Relaxed crystal structures

Tl2MgCdF6 (P4/mmm), relaxed in HSE06:
{"group": "P4/mmm", "cell": {"a": 4.307, "c": 8.54}, "sites": [["Tl", "2g", 0, 0, 0.2377], ["Mg", "1c", 0.5, 0.5, 0], ["Cd", "1d", 0.5, 0.5, 0.5], ["F", "2e", 0, 0.5, 0.5], ["F", "2f", 0, 0.5, 0], ["F", "2h", 0.5, 0.5, 0.2273]]}

TlF (Pm-3m), relaxed in HSE06:
{"group": "Pm-3m", "cell": {"a": 3.408}, "sites": [["Tl", "1a", 0, 0, 0], ["F", "1b", 0.5, 0.5, 0.5]]}

TlF3 (Fm-3m), relaxed in HSE06:
{"group": "Fm-3m", "cell": {"a": 5.521}, "sites": [["Tl", "4a", 0, 0, 0], ["F", "4b", 0.5, 0.5, 0.5], ["F", "8c", 0.25, 0.25, 0.25]]}

Tl2CdF4 (I4/mmm), relaxed in HSE06:
{"group": "I4/mmm", "cell": {"a": 4.456, "c": 13.846}, "sites": [["Tl", "4e", 0, 0, 0.351], ["Cd", "2a", 0, 0, 0], ["F", "4c", 0, 0.5, 0], ["F", "4e", 0, 0, 0.1609]]}

TlF (P4/nmm), relaxed in HSE06:
{"group": "P4/nmm", "origin": 2, "cell": {"a": 3.8, "c": 6.683}, "sites": [["Tl", "2c", 0.25, 0.25, 0.2325], ["F", "2c", 0.25, 0.25, 0.8696]]}

TlF2 (P4/mmm), relaxed in HSE06:
{"group": "P4/mmm", "cell": {"a": 3.824, "c": 6.656}, "sites": [["Tl", "1a", 0, 0, 0], ["Tl", "1d", 0.5, 0.5, 0.5], ["F", "4i", 0, 0.5, 0.1903]]}
